Relaxed point defects in Cu2GeS3 (Cc)

Each is one defect in a periodic cell, named by the atoms that it adds and removes. Nearby atoms may have rearranged, and its site needn't be the most stable one. Unless it was free, the lattice is the bulk crystal's, which may come from another functional.

One interstitial Al atom (AlCu16Ge8S24, charge +3), relaxed in r2SCAN:
49
Lattice="-5.3153 -5.6061 6.089 5.3153 -5.6061 -6.089 7.5296 -5.6061 6.0921" pbc="T T T"
Cu 4.251 -6.588 -3.073
S 3.261 -8.435 -2.261
S 3.295 -4.683 -2.289
S 6.377 -6.339 -2.162
Cu 9.687 -8.476 -0.069
Cu 0.055 -10.305 0.009
Cu 3.28 -8.451 0.017
Cu 3.282 -4.713 -0.01
Cu 6.51 -10.283 0.107
Ge 6.572 -6.678 0.136
Ge 0.068 -6.645 0.086
S 2.18 -2.777 0.68
S 2.2 -10.276 0.82
S 8.661 -10.31 0.819
S 5.419 -8.443 0.776
S 2.224 -6.576 0.755
S 5.492 -4.715 0.856
Al 2.95 -4.184 2.382
Cu 1.132 -2.531 2.687
Cu 8.66 -13.982 3.036
Cu 5.382 -12.228 3.018
Cu -0.961 -8.446 3.009
Cu 5.464 -8.477 3.054
Cu 2.282 -6.503 3.068
Ge -1.069 -4.678 3.105
Ge 2.324 -10.162 3.166
Ge 8.682 -10.248 3.176
Ge 5.739 -4.779 3.201
S 4.413 -14.22 3.703
S 7.554 -12.183 3.845
S 4.427 -10.337 3.8
S 1.188 -8.361 3.801
S 7.589 -8.446 3.843
S 1.129 -4.582 3.828
S -2.03 -6.628 3.858
S 4.432 -6.604 3.851
Cu 4.313 -10.321 6.076
Cu 1.185 -8.467 6.07
Cu 7.477 -8.495 6.122
Ge 4.418 -6.649 6.245
Ge -1.902 -6.496 6.195
S 6.51 -14.066 6.822
S 3.376 -12.229 6.83
S 0.2 -6.591 6.831
S 6.554 -6.567 6.831
S 6.468 -10.342 6.884
S 3.319 -8.461 6.863
Cu 3.355 -12.253 9.12
S 2.494 -10.316 9.922

One interstitial Al atom (AlCu16Ge8S24, charge +1), loosely relaxed in r2SCAN:
49
Lattice="-5.3153 -5.6061 6.089 5.3153 -5.6061 -6.089 7.5296 -5.6061 6.0921" pbc="T T T"
Cu 7.51 -8.338 -3.114
Cu 4.228 -6.484 -3.078
S 3.207 -8.325 -2.271
S 6.387 -6.53 -2.315
S 3.23 -4.6 -2.344
Cu 3.114 -4.586 -0.075
Cu 6.4 -10.198 -0.046
Cu 3.171 -8.368 0.003
Ge 6.464 -6.532 0.012
Cu -0.049 -10.181 0.078
Ge 0.045 -6.514 0.14
Cu -0.032 -2.76 0.058
S 5.293 -4.576 0.605
S 5.328 -8.367 0.712
S 2.175 -6.473 0.731
S 2.139 -2.731 0.724
S 2.125 -10.212 0.807
S 8.556 -10.212 0.766
Ge 6.117 -6.252 2.779
Cu 5.305 -12.187 3.022
Cu -1.049 -8.334 3.043
Cu 2.012 -6.485 3.001
Cu 8.588 -13.873 3.069
Ge 8.657 -10.18 3.088
Cu 5.337 -8.549 3.059
Ge 2.176 -10.192 3.151
Ge -1.006 -4.523 3.154
S 4.302 -14.086 3.78
S 4.277 -10.33 3.834
S 1.084 -8.374 3.8
S 1.125 -4.57 3.76
S 7.482 -12.03 3.855
S 7.536 -8.412 3.861
S -2.079 -6.473 3.855
S 4.101 -6.623 3.966
Cu 4.355 -13.981 6.05
Cu 4.266 -10.265 6.122
Cu 1.144 -8.352 6.108
Ge 4.338 -6.551 6.192
Ge -2.072 -6.526 6.2
S 3.274 -12.152 6.827
S 0.077 -6.462 6.819
S 6.469 -6.484 6.812
S 6.46 -13.923 6.866
S 6.431 -10.213 6.902
S 3.271 -8.384 6.902
Al 0.729 -9.015 8.642
Cu 3.319 -12.101 9.173
S 2.276 -10.136 9.962

One interstitial Al atom (AlCu16Ge8S24, charge +2, atomic moments summing to 0.8 μB), relaxed in r2SCAN:
49
Lattice="-5.3153 -5.6061 6.089 5.3153 -5.6061 -6.089 7.5296 -5.6061 6.0921" pbc="T T T"
Cu 4.224 -6.605 -3.057
S 3.269 -8.483 -2.261
S 3.303 -4.683 -2.272
S 6.363 -6.326 -2.153
Cu 9.681 -8.473 -0.078
Cu 0.065 -10.33 0.009
Cu 3.281 -8.504 0.023
Cu 3.305 -4.713 0.026
Cu 0.019 -2.86 0.029
Cu 6.517 -10.299 0.128
Ge 6.555 -6.676 0.123
Ge 0.091 -6.648 0.078
S 2.212 -2.786 0.732
S 8.679 -10.308 0.821
S 5.424 -8.452 0.78
S 2.236 -6.601 0.756
S 2.147 -10.237 0.945
S 5.499 -4.714 0.856
Al 2.888 -4.152 2.42
Cu 1.052 -2.514 2.681
Cu -0.91 -8.51 2.929
Ge -1.086 -4.724 3.026
Cu 8.657 -13.982 3.061
Cu 5.356 -12.22 3.071
Cu 5.461 -8.467 3.064
Cu 2.258 -6.491 3.072
Ge 8.695 -10.239 3.177
Ge 2.294 -10.113 3.199
Ge 5.726 -4.784 3.194
S -2.011 -6.672 3.595
S 4.403 -14.227 3.709
S 7.559 -12.171 3.85
S 4.406 -10.316 3.816
S 7.6 -8.434 3.828
S 1.091 -4.59 3.845
S 1.164 -8.327 3.87
S 4.42 -6.603 3.858
Cu 4.321 -10.321 6.084
Cu 1.191 -8.456 6.129
Ge -1.858 -6.428 6.123
Ge 4.428 -6.655 6.255
S 6.52 -14.075 6.753
S 3.359 -12.229 6.796
S 6.5 -10.317 6.816
S 6.563 -6.575 6.841
S 3.342 -8.467 6.885
S 0.249 -6.592 6.918
Cu 3.346 -12.239 9.074
S 2.486 -10.329 9.918
